Relaxed structures from a DFT study of these cases:
- a C dangling bond (backed by three Si, a C adatom over a second-layer C) with added F near the interface of SiO2 on the polar faces of 4H-SiC
- a C dangling bond (backed by three Si, a C adatom over a second-layer C) near the interface of SiO2 on the polar faces of 4H-SiC

They can include metastable forms and reference structures, such as a clean host or a free molecule. Learned potentials proposed many of the starting structures, and made any amorphous part.

A periodic cell (C91FH7O63Si120), relaxed in r2SCAN:
282
Lattice="11.0972 0 0 -0.4268 11.089 0 -0.8096 0.6209 25.9901" pbc="T T T"
C 4.063 4.63 0.505
C 4.932 1.63 0.647
C 3.173 7.621 0.624
C 7.962 1.037 0.731
C 0.973 5.298 0.724
C 6.16 6.859 0.697
C 8.276 9.023 0.698
C 10.851 0.109 0.756
C 1.887 2.379 0.754
C 10.014 3.047 0.779
C 7.034 3.886 0.773
C 9.184 6.062 0.813
C 0.184 8.285 0.797
C 5.304 9.812 0.78
C 2.318 10.556 0.753
Si 3.627 2.894 1.231
Si 2.756 5.85 1.166
Si 6.597 2.171 1.343
Si 5.74 5.126 1.291
Si 7.855 7.317 1.349
Si 4.879 8.082 1.329
Si 1.897 8.815 1.336
Si 7.034 10.317 1.265
Si 1.46 0.658 1.372
Si 0.607 3.575 1.378
Si 8.739 4.313 1.386
Si -0.224 6.582 1.43
Si 9.984 9.496 1.37
Si 4.034 11.039 1.358
Si 9.634 1.361 1.489
C 2.752 5.841 3.122
C 6.596 2.149 3.231
C 3.621 2.896 3.16
C 5.73 5.109 3.192
C 7.877 7.317 3.231
C 4.88 8.069 3.213
C 1.907 8.803 3.226
C 7.035 10.309 3.187
C 4.036 11.034 3.237
C 1.47 0.666 3.254
C 9.603 1.386 3.325
C 0.62 3.607 3.257
C 8.737 4.353 3.259
C -0.22 6.57 3.284
C 10.002 9.519 3.253
Si 5.311 3.385 3.838
Si 2.342 4.124 3.817
Si 4.45 6.339 3.819
Si 1.499 7.07 3.846
Si 6.593 8.569 3.832
Si 6.172 0.427 3.856
Si 3.186 1.176 3.852
Si 0.212 1.893 3.915
Si 8.3 2.63 3.886
Si 10.447 4.842 3.887
Si 7.44 5.592 3.851
Si 9.584 7.802 3.883
Si 3.608 9.304 3.86
Si 0.621 10.024 3.874
Si 8.728 10.749 3.893
C 5.315 3.38 5.74
C 2.345 4.125 5.731
C 7.444 5.595 5.744
C 4.456 6.343 5.725
C 1.495 7.073 5.744
C 6.592 8.565 5.733
C 6.172 0.417 5.75
C 3.186 1.172 5.755
C 0.203 1.897 5.791
C 8.299 2.631 5.767
C 10.445 4.849 5.767
C 9.587 7.807 5.767
C 3.61 9.303 5.756
C 0.624 10.029 5.769
C 8.726 10.755 5.775
Si 1.484 0.668 6.399
Si 9.581 1.396 6.385
Si 6.588 2.138 6.376
Si 3.615 2.893 6.382
Si 0.641 3.628 6.379
Si 8.73 4.361 6.371
Si 5.732 5.111 6.359
Si 2.765 5.844 6.379
Si -0.215 6.579 6.369
Si 7.867 7.327 6.362
Si 4.887 8.067 6.368
Si 1.91 8.798 6.386
Si 10.012 9.532 6.395
Si 7.017 10.278 6.393
Si 4.039 11.026 6.387
C 8.733 4.361 8.249
C 5.73 5.114 8.244
C -0.211 6.585 8.247
C 7.865 7.335 8.239
C 1.482 0.673 8.29
C 9.58 1.395 8.259
C 6.584 2.131 8.261
C 3.616 2.889 8.283
C 0.646 3.63 8.259
C 2.762 5.845 8.277
C 4.889 8.068 8.265
C 1.91 8.801 8.277
C 10.014 9.539 8.279
C 7.016 10.283 8.285
C 4.038 11.024 8.285
Si 6.997 3.863 8.842
Si 9.164 6.116 8.831
Si 7.876 0.921 8.916
Si 4.885 1.656 8.939
Si 1.914 2.404 8.923
Si 10.039 3.112 8.855
Si 4.036 4.612 8.917
Si 1.056 5.35 8.909
Si 6.166 6.835 8.889
Si 3.191 7.57 8.916
Si 0.201 8.306 8.9
Si 8.299 9.051 8.903
Si 5.311 9.788 8.923
Si 2.335 10.527 8.916
Si -0.661 11.27 8.907
C 10.05 3.103 10.719
C 6.989 3.855 10.696
C 9.163 6.122 10.682
C 7.88 0.927 10.828
C 1.913 2.413 10.829
C 4.039 4.614 10.825
C 1.055 5.349 10.819
C 6.167 6.836 10.787
C 3.195 7.573 10.824
C 0.197 8.304 10.79
C 8.298 9.054 10.799
C 5.312 9.79 10.83
C 2.331 10.53 10.805
C -0.663 11.279 10.8
C 4.882 1.656 10.869
Si 8.733 4.36 11.131
Si 1.476 0.68 11.413
Si 5.771 5.099 11.393
Si -0.252 6.571 11.394
Si 7.883 7.309 11.389
Si 1.899 8.806 11.423
Si 10.016 9.549 11.401
Si 7.022 10.286 11.449
Si 9.59 1.427 11.454
Si 6.606 2.169 11.453
Si 3.605 2.907 11.506
Si 0.61 3.625 11.452
Si 2.767 5.85 11.459
Si 4.903 8.066 11.47
Si 4.024 11.004 11.486
C 8.738 4.345 12.86
C 1.48 0.684 13.271
C 5.811 5.09 13.273
C -0.276 6.548 13.292
C 7.902 7.287 13.283
C 1.881 8.806 13.299
C 10.019 9.563 13.272
C 7.021 10.288 13.342
C 9.59 1.448 13.431
C 6.618 2.181 13.384
C 0.576 3.628 13.399
C 2.785 5.867 13.367
C 4.919 8.062 13.415
C 4.021 10.988 13.412
C 3.589 2.929 13.476
Si 10.232 4.809 13.828
Si 7.621 5.468 13.792
Si 8.356 2.857 13.876
Si 4.553 6.307 13.937
Si 1.425 7.084 13.902
Si 9.599 7.821 13.853
Si 0.619 10.053 13.895
Si 8.732 10.776 13.946
Si 6.168 0.438 13.98
Si 3.164 1.154 13.976
Si 0.229 1.88 13.995
Si 5.356 3.423 13.978
Si 2.249 4.203 14.049
Si 6.661 8.536 13.974
Si 3.557 9.225 14.042
C 8.755 4.426 15.122
H 1.254 7.157 15.348
O 9.538 7.94 15.485
O 0.663 10.225 15.541
O 6.056 0.48 15.596
O 2.95 1.035 15.607
O 5.544 3.642 15.608
O 4.793 6.167 15.566
O 6.987 8.562 15.607
O 8.738 10.511 15.579
O 0.425 1.677 15.656
O 1.965 4.494 15.661
O 3.321 8.954 15.659
Si 8.487 8.998 16.148
Si 1.519 0.559 16.233
F 8.796 4.484 16.464
Si 5.183 4.92 16.544
H 10.356 1.858 17.095
Si 2.385 5.139 17.1
O 2.445 6.755 17.096
Si 3.071 8.256 17.12
Si 6.202 0.78 17.166
O 7.424 1.815 17.363
O 3.858 4.547 17.393
O 6.235 5.303 17.703
O 8.753 8.926 17.715
O 4.86 1.481 17.766
O 4.532 8.193 17.792
O 1.206 11.512 17.833
O 6.057 10.425 17.861
O 10.001 1.61 17.958
O 2.076 9.113 18.071
O 1.486 4.608 18.334
Si 8.574 2.141 18.456
Si 5.56 9.091 18.642
O 8.623 3.717 18.808
O 8.902 6.47 18.794
Si 1.459 10.332 18.945
Si 8.367 7.991 18.975
O 6.757 8.095 19.066
Si 4.51 2.238 19.164
O 2.936 2.6 19.281
Si 5.814 5.076 19.294
O 5.424 3.517 19.454
Si 8.617 5.1 19.631
O 0.04 10.025 19.646
Si 1.84 3.718 19.658
H 4.735 5.964 19.72
O 8.167 1.294 19.78
O 4.825 9.581 19.979
O 0.453 3.066 20.186
O 7.121 5.31 20.225
O 2.477 10.677 20.18
O 4.925 1.188 20.314
O 9.018 8.626 20.299
Si 4.03 10.782 20.682
O 9.723 4.936 20.796
Si -1.003 9.699 20.838
O 2.42 4.633 20.895
Si 8.666 1.132 21.301
Si -0.568 3.631 21.328
O 9.294 10.99 21.395
O 9.472 2.482 21.714
O 1.048 6.675 21.763
O -0.202 9.014 22.067
O 7.343 0.908 22.229
Si 1.642 5.226 22.194
O 4.498 10.669 22.231
O 0.402 4.196 22.526
Si 0.202 7.628 22.761
Si 5.61 11.508 23.077
O 9.964 6.807 23.212
O 2.528 5.497 23.521
O 5.22 1.559 23.847
O 1.152 7.907 24.049
O 8.834 4.459 24.096
O 4.12 3.696 24.228
O 9.769 2.031 24.31
O 5.081 5.986 24.311
O 3.943 8.183 24.267
O 6.686 8.235 24.278
O 2.388 10.113 24.332
O 8.704 10.376 24.332
O 6.146 10.632 24.312
O -0.001 11.231 24.33
O 2.619 1.583 24.366
Si 9.591 5.876 24.472
Si 3.682 5.17 24.611
Si 4.073 2.201 24.755
Si 5.325 7.509 24.818
Si 2.447 8.558 24.764
Si 7.316 9.663 24.835
Si 1.499 11.316 24.9
Si 9.632 11.624 24.881
Si 8.801 3.12 25.041
O 7.45 2.135 25.322
O -0.092 5.66 25.284
O 8.548 6.76 25.355
H 0.997 3.013 25.649
H 6.257 4.495 25.668
H -0.645 8.858 25.691
H 4.461 10.444 25.678

A periodic cell (C91FH7O63Si120), relaxed in HSE06:
282
Lattice="11.0972 0 0 -0.4268 11.089 0 -0.8096 0.6209 25.9901" pbc="T T T"
C 4.06 4.631 0.517
C 3.168 7.623 0.639
C 7.964 1.045 0.745
C 4.934 1.632 0.663
C 0.97 5.299 0.735
C 6.155 6.862 0.715
C 8.272 9.03 0.715
C 10.85 0.113 0.779
C 1.887 2.38 0.774
C 10.014 3.05 0.804
C 7.033 3.889 0.791
C 9.184 6.066 0.819
C 0.182 8.289 0.816
C 5.304 9.816 0.794
C 2.318 10.56 0.773
Si 3.628 2.896 1.246
Si 2.752 5.85 1.181
Si 5.736 5.128 1.304
Si 4.876 8.085 1.342
Si 7.034 10.326 1.283
Si 1.459 0.661 1.393
Si 6.597 2.174 1.363
Si 0.607 3.578 1.398
Si 8.737 4.318 1.403
Si -0.226 6.584 1.447
Si 7.853 7.32 1.36
Si 1.895 8.818 1.354
Si 9.981 9.499 1.387
Si 4.034 11.042 1.374
Si 9.633 1.364 1.511
C 2.752 5.843 3.132
C 6.595 2.151 3.246
C 3.622 2.898 3.171
C 5.728 5.111 3.203
C 7.876 7.319 3.241
C 4.878 8.072 3.225
C 1.906 8.805 3.24
C 7.035 10.313 3.2
C 1.469 0.668 3.27
C 9.603 1.388 3.343
C 0.62 3.608 3.273
C 8.736 4.357 3.273
C -0.22 6.572 3.298
C 10 9.521 3.267
C 4.036 11.036 3.251
Si 5.311 3.387 3.849
Si 2.343 4.126 3.827
Si 4.449 6.341 3.828
Si 6.592 8.572 3.84
Si 6.172 0.429 3.868
Si 3.186 1.179 3.863
Si 0.212 1.895 3.928
Si 8.299 2.633 3.897
Si 10.446 4.844 3.898
Si 7.438 5.595 3.86
Si 1.499 7.072 3.856
Si 9.582 7.804 3.893
Si 3.608 9.307 3.87
Si 0.62 10.026 3.885
Si 8.726 10.75 3.905
C 5.315 3.382 5.747
C 2.346 4.127 5.736
C 7.443 5.597 5.749
C 4.455 6.345 5.73
C 1.496 7.074 5.75
C 6.591 8.567 5.738
C 6.171 0.418 5.757
C 3.186 1.174 5.762
C 0.203 1.898 5.799
C 8.298 2.633 5.775
C 10.445 4.85 5.774
C 9.586 7.808 5.773
C 3.609 9.305 5.762
C 0.623 10.03 5.777
C 8.725 10.756 5.783
Si 1.484 0.669 6.404
Si 9.581 1.397 6.387
Si 6.587 2.139 6.38
Si 3.615 2.894 6.387
Si 0.642 3.63 6.382
Si 8.729 4.363 6.374
Si 5.731 5.113 6.361
Si 2.765 5.846 6.382
Si -0.214 6.58 6.371
Si 7.866 7.329 6.363
Si 4.886 8.069 6.371
Si 1.91 8.8 6.389
Si 10.012 9.533 6.399
Si 7.016 10.279 6.397
Si 4.039 11.028 6.391
C 8.733 4.361 8.249
C 5.729 5.116 8.243
C -0.209 6.586 8.245
C 7.864 7.337 8.237
C 1.483 0.673 8.291
C 9.579 1.395 8.258
C 6.583 2.131 8.261
C 3.617 2.889 8.283
C 0.647 3.631 8.258
C 2.763 5.846 8.278
C 4.889 8.069 8.264
C 1.911 8.801 8.277
C 10.014 9.54 8.28
C 7.016 10.284 8.286
C 4.038 11.025 8.286
Si 10.041 3.111 8.849
Si 6.995 3.862 8.836
Si 9.165 6.118 8.823
Si 7.877 0.922 8.915
Si 4.885 1.656 8.939
Si 1.914 2.404 8.921
Si 4.036 4.612 8.915
Si 1.057 5.35 8.906
Si 6.166 6.836 8.886
Si 3.192 7.57 8.914
Si 0.201 8.306 8.896
Si 8.299 9.052 8.9
Si 5.311 9.788 8.921
Si 2.336 10.527 8.914
Si -0.66 11.27 8.905
C 10.053 3.1 10.71
C 6.987 3.854 10.685
C 9.165 6.124 10.671
C 7.88 0.928 10.822
C 1.914 2.413 10.824
C 4.04 4.613 10.819
C 1.056 5.347 10.812
C 6.167 6.837 10.779
C 3.196 7.573 10.817
C 0.198 8.303 10.783
C 8.298 9.054 10.791
C 5.312 9.79 10.825
C 2.332 10.53 10.801
C -0.663 11.279 10.793
C 4.882 1.655 10.866
Si 8.734 4.359 11.105
Si 1.477 0.68 11.403
Si 9.591 1.427 11.447
Si 6.607 2.169 11.445
Si 0.611 3.624 11.444
Si 5.772 5.099 11.381
Si 2.768 5.849 11.448
Si -0.251 6.569 11.382
Si 7.885 7.308 11.376
Si 1.901 8.805 11.413
Si 10.017 9.548 11.389
Si 7.022 10.286 11.439
Si 3.605 2.907 11.5
Si 4.903 8.066 11.462
Si 4.025 11.004 11.481
C 8.74 4.342 12.832
C 1.48 0.684 13.258
C 5.816 5.09 13.258
C -0.275 6.543 13.276
C 7.903 7.282 13.265
C 1.882 8.804 13.286
C 10.02 9.561 13.256
C 7.021 10.287 13.33
C 9.589 1.447 13.419
C 6.621 2.182 13.372
C 0.575 3.627 13.387
C 2.788 5.865 13.352
C 4.92 8.061 13.402
C 4.022 10.987 13.405
C 3.589 2.929 13.465
Si 10.229 4.806 13.803
Si 7.626 5.462 13.766
Si 9.601 7.817 13.832
Si 8.358 2.861 13.852
Si 4.556 6.305 13.92
Si 1.427 7.08 13.885
Si 0.62 10.052 13.877
Si 8.733 10.771 13.93
Si 6.17 0.439 13.97
Si 3.162 1.153 13.963
Si 0.228 1.877 13.982
Si 5.358 3.425 13.962
Si 2.249 4.204 14.035
Si 6.665 8.533 13.954
Si 3.557 9.222 14.031
C 8.755 4.427 15.087
H 1.257 7.149 15.331
O 4.797 6.164 15.546
O 9.542 7.932 15.461
O 0.663 10.223 15.52
O 6.065 0.486 15.585
O 2.943 1.033 15.591
O 0.422 1.669 15.641
O 5.545 3.648 15.588
O 1.964 4.499 15.644
O 6.995 8.553 15.582
O 3.321 8.947 15.647
O 8.74 10.497 15.559
Si 8.491 8.985 16.124
Si 1.515 0.552 16.214
F 8.797 4.489 16.418
Si 5.181 4.92 16.525
H 10.352 1.852 17.09
Si 2.385 5.143 17.08
O 2.443 6.756 17.073
Si 3.065 8.256 17.108
Si 6.199 0.778 17.157
O 7.427 1.799 17.367
O 3.856 4.552 17.371
O 6.228 5.298 17.688
O 8.751 8.903 17.689
O 4.862 1.487 17.752
O 4.516 8.204 17.797
O 1.203 11.495 17.813
O 6.039 10.423 17.851
O 10 1.611 17.953
O 2.06 9.101 18.055
O 1.494 4.617 18.321
Si 8.576 2.138 18.453
Si 5.556 9.093 18.64
O 8.621 3.718 18.782
O 8.897 6.463 18.794
Si 1.458 10.323 18.932
Si 8.365 7.984 18.958
Si 4.504 2.239 19.148
O 6.757 8.1 19.05
O 2.935 2.608 19.267
Si 5.808 5.07 19.278
O 5.416 3.515 19.441
Si 1.844 3.729 19.645
Si 8.61 5.089 19.621
H 4.734 5.961 19.708
O 0.05 10.025 19.653
O 8.178 1.306 19.785
O 4.842 9.583 19.986
O 0.46 3.077 20.169
O 7.114 5.297 20.208
O 2.488 10.663 20.156
O 4.915 1.188 20.295
O 9.022 8.623 20.273
Si 4.033 10.783 20.672
O 9.709 4.912 20.789
Si 10.093 9.687 20.831
O 2.422 4.641 20.882
Si 8.674 1.126 21.301
Si -0.559 3.622 21.318
O 9.282 10.97 21.387
O 9.504 2.459 21.717
O 1.053 6.67 21.775
O -0.217 8.992 22.062
O 7.346 0.916 22.226
Si 1.65 5.219 22.189
O 4.5 10.689 22.221
O 0.412 4.189 22.509
Si 0.205 7.619 22.769
Si 5.614 11.517 23.073
O 9.975 6.795 23.235
O 2.533 5.476 23.52
O 5.224 1.56 23.856
O 8.834 4.46 24.13
O 1.157 7.91 24.051
O 9.757 2.032 24.336
O 4.131 3.696 24.25
O 5.072 5.994 24.328
O 3.938 8.189 24.289
O 6.68 8.24 24.307
O 6.152 10.636 24.304
O 2.627 1.583 24.388
O 2.377 10.116 24.353
O 8.705 10.38 24.363
O -0.002 11.248 24.356
Si 9.593 5.875 24.497
Si 3.682 5.168 24.622
Si 4.081 2.2 24.769
Si 5.318 7.514 24.839
Si 2.442 8.562 24.78
Si 7.311 9.671 24.851
Si 1.498 11.323 24.922
Si 9.63 11.629 24.907
Si 8.798 3.12 25.071
O -0.097 5.664 25.316
O 7.45 2.14 25.36
O 8.555 6.759 25.379
H 0.996 3.01 25.67
H 6.254 4.497 25.687
H -0.646 8.864 25.712
H 4.465 10.449 25.692

A periodic cell (C91FH8O63Si120, charge -1), relaxed in r2SCAN:
283
Lattice="11.0972 0 0 -0.4268 11.089 0 -0.8096 0.6209 25.9901" pbc="T T T"
C 4.062 4.634 0.491
C 4.931 1.634 0.631
C 3.17 7.624 0.613
C 10.848 0.11 0.745
C 7.959 1.04 0.718
C 1.885 2.382 0.74
C 0.97 5.3 0.711
C 6.157 6.861 0.684
C 8.275 9.024 0.684
C 2.315 10.559 0.74
C 10.012 3.05 0.768
C 7.033 3.889 0.759
C 9.181 6.064 0.797
C 0.181 8.287 0.784
C 5.301 9.814 0.765
Si 3.624 2.898 1.223
Si 2.752 5.851 1.158
Si 6.595 2.175 1.334
Si 5.739 5.128 1.283
Si 7.854 7.318 1.34
Si 4.876 8.084 1.322
Si 1.893 8.817 1.331
Si 7.032 10.32 1.255
Si 4.032 11.041 1.349
Si 1.457 0.662 1.363
Si 0.605 3.578 1.371
Si 8.736 4.316 1.379
Si -0.227 6.583 1.42
Si 9.981 9.497 1.364
Si 9.63 1.363 1.481
C 3.619 2.899 3.144
C 2.748 5.84 3.103
C 1.464 0.67 3.236
C 6.594 2.151 3.217
C 0.617 3.608 3.245
C 8.734 4.355 3.248
C 5.729 5.108 3.178
C 7.877 7.316 3.217
C 4.878 8.07 3.2
C 1.902 8.804 3.214
C 9.997 9.52 3.24
C 7.035 10.311 3.168
C 4.033 11.036 3.223
C 9.6 1.387 3.313
C -0.225 6.57 3.27
Si 6.173 0.428 3.846
Si 3.179 1.18 3.841
Si 5.308 3.384 3.833
Si 2.338 4.125 3.811
Si 7.437 5.593 3.847
Si 4.446 6.335 3.809
Si 1.495 7.068 3.836
Si 6.595 8.571 3.822
Si 0.208 1.895 3.91
Si 8.297 2.631 3.881
Si 10.444 4.843 3.883
Si 9.582 7.804 3.879
Si 3.605 9.306 3.858
Si 0.615 10.029 3.865
Si 8.724 10.75 3.887
C 6.176 0.419 5.728
C 3.175 1.179 5.733
C 5.311 3.376 5.731
C 2.34 4.126 5.719
C 7.441 5.595 5.737
C 4.451 6.332 5.702
C 1.49 7.065 5.721
C 6.6 8.567 5.71
C 3.607 9.303 5.746
C 0.613 10.037 5.748
C 0.197 1.899 5.781
C 8.297 2.632 5.759
C 10.441 4.848 5.759
C 9.588 7.807 5.759
C 8.722 10.757 5.764
Si 4.897 8.053 6.347
Si 1.479 0.669 6.401
Si 9.578 1.395 6.384
Si 6.587 2.134 6.373
Si 3.607 2.893 6.381
Si 0.638 3.628 6.378
Si 8.727 4.361 6.37
Si 5.726 5.107 6.356
Si 2.761 5.845 6.379
Si -0.214 6.576 6.368
Si 7.867 7.33 6.359
Si 1.889 8.794 6.367
Si 10.009 9.536 6.395
Si 7.013 10.277 6.393
Si 4.038 11.043 6.368
C 8.731 4.358 8.247
C 5.731 5.096 8.24
C -0.218 6.571 8.244
C 7.878 7.33 8.235
C 4.946 8.006 8.194
C 1.826 8.778 8.212
C 4.05 11.102 8.219
C 1.473 0.676 8.286
C 9.575 1.395 8.256
C 6.592 2.134 8.255
C 3.606 2.902 8.281
C 0.642 3.631 8.257
C 2.757 5.844 8.273
C 9.996 9.542 8.279
C 7.013 10.282 8.28
Si 6.996 3.855 8.838
Si 9.167 6.112 8.828
Si 7.872 0.911 8.915
Si 4.884 1.671 8.917
Si 1.906 2.399 8.924
Si 10.039 3.108 8.851
Si 4.026 4.619 8.916
Si 1.06 5.35 8.911
Si 6.178 6.818 8.87
Si 3.194 7.594 8.917
Si 0.179 8.299 8.884
Si 8.287 9.055 8.904
Si 5.282 9.778 8.922
Si 2.345 10.51 8.917
Si -0.661 11.271 8.909
F 3.617 9.284 9.56
C 10.048 3.1 10.717
C 6.985 3.85 10.692
C 9.162 6.121 10.68
C 7.882 0.931 10.835
C 1.898 2.421 10.839
C 4.036 4.601 10.833
C 1.045 5.34 10.83
C 6.171 6.826 10.783
C 0.189 8.297 10.79
C 8.305 9.049 10.807
C -0.679 11.284 10.809
C 4.879 1.655 10.864
C 3.175 7.498 10.88
C 5.38 9.806 10.881
C 2.272 10.576 10.854
Si 8.729 4.358 11.11
Si 1.448 0.699 11.445
Si 5.768 5.095 11.392
Si -0.257 6.567 11.4
Si 7.881 7.304 11.392
Si 1.89 8.799 11.438
Si 10.018 9.546 11.403
Si 9.582 1.434 11.458
Si 6.601 2.164 11.451
Si 3.6 2.897 11.5
Si 0.598 3.628 11.463
Si 2.756 5.815 11.492
Si 4.907 8.057 11.481
Si 7.05 10.29 11.477
Si 4.022 11.004 11.493
C 8.735 4.343 12.837
C 1.461 0.693 13.306
C 5.811 5.082 13.283
C -0.287 6.538 13.309
C 7.9 7.276 13.299
C 1.872 8.796 13.322
C 10.018 9.564 13.282
C 6.616 2.179 13.393
C 0.56 3.631 13.431
C 2.777 5.845 13.403
C 4.923 8.053 13.436
C 7.037 10.289 13.368
C 4.018 10.986 13.425
C 9.581 1.461 13.452
C 3.579 2.919 13.475
Si 7.632 5.444 13.809
Si 8.35 2.884 13.893
Si 10.191 4.8 13.864
Si 4.551 6.297 13.944
Si 1.416 7.07 13.918
Si 9.597 7.82 13.859
Si 0.616 10.051 13.909
Si 6.17 0.43 13.978
Si 3.159 1.151 13.981
Si 0.216 1.885 14.023
Si 5.343 3.412 13.97
Si 6.665 8.532 13.986
Si 3.556 9.218 14.045
Si 8.737 10.786 13.958
Si 2.244 4.187 14.068
C 8.712 4.414 15.162
H 1.243 7.137 15.366
O 9.545 7.949 15.497
O 6.056 0.439 15.6
O 2.955 1.04 15.62
O 5.505 3.616 15.61
O 4.794 6.159 15.58
O 6.998 8.57 15.626
O 0.669 10.218 15.562
O 8.755 10.529 15.596
O 0.418 1.67 15.693
O 1.993 4.453 15.696
O 3.325 8.946 15.672
Si 8.499 9.015 16.148
Si 1.529 0.554 16.24
H 8.692 4.456 16.248
Si 5.187 4.904 16.536
H 10.4 1.733 17.102
Si 2.403 5.123 17.117
O 2.447 6.741 17.117
Si 3.078 8.24 17.121
Si 6.219 0.754 17.155
O 7.446 1.791 17.325
O 3.886 4.564 17.44
O 6.281 5.264 17.67
O 8.767 8.965 17.719
O 4.886 1.466 17.762
O 4.541 8.176 17.8
O 1.23 11.506 17.845
O 6.074 10.415 17.887
O 10.015 1.529 17.969
O 2.09 9.096 18.084
Si 8.605 2.155 18.389
O 1.503 4.581 18.351
O 8.726 3.776 18.529
Si 5.577 9.067 18.643
O 8.952 6.485 18.708
Si 8.393 7.991 18.946
Si 1.479 10.322 18.948
O 6.781 8.068 19.051
Si 4.556 2.215 19.163
O 2.992 2.595 19.303
Si 5.883 5.037 19.264
O 5.484 3.485 19.449
Si 8.703 5.08 19.491
Si 1.883 3.7 19.669
H 4.838 5.94 19.734
O 0.061 10.015 19.653
O 8.15 1.455 19.78
O 4.851 9.544 19.993
O 7.23 5.233 20.146
O 0.527 2.994 20.211
O 2.502 10.662 20.182
O 4.969 1.155 20.303
O 9.043 8.589 20.288
O 9.804 4.875 20.65
Si 4.056 10.757 20.68
Si 10.089 9.697 20.82
O 2.436 4.649 20.893
Si 8.663 1.17 21.279
Si -0.519 3.606 21.302
O 9.252 10.993 21.309
O 9.514 2.482 21.727
O 1.047 6.702 21.748
O -0.23 9.034 22.077
O 7.346 0.931 22.209
Si 1.648 5.254 22.182
O 4.518 10.66 22.231
O 0.406 4.224 22.504
Si 0.191 7.641 22.755
Si 5.619 11.524 23.069
O 9.959 6.8 23.19
O 2.528 5.525 23.511
O 5.217 1.578 23.82
O 1.14 7.916 24.042
O 8.833 4.458 24.081
O 4.096 3.702 24.205
O 2.62 1.58 24.348
O 9.766 2.033 24.304
O 5.08 5.99 24.296
O 3.934 8.18 24.254
O 6.672 8.25 24.26
O 2.382 10.114 24.316
O 8.706 10.377 24.315
O 6.16 10.658 24.305
O -0.002 11.239 24.315
Si 9.586 5.877 24.46
Si 3.679 5.179 24.604
Si 4.069 2.208 24.742
Si 5.32 7.513 24.81
Si 2.441 8.56 24.759
Si 7.316 9.67 24.827
Si 1.497 11.317 24.892
Si 9.631 11.626 24.876
Si 8.799 3.123 25.034
O 7.445 2.143 25.307
O -0.097 5.667 25.268
O 8.538 6.759 25.336
H 0.993 3.018 25.635
H 6.258 4.498 25.655
H -0.648 8.862 25.679
H 4.457 10.445 25.663
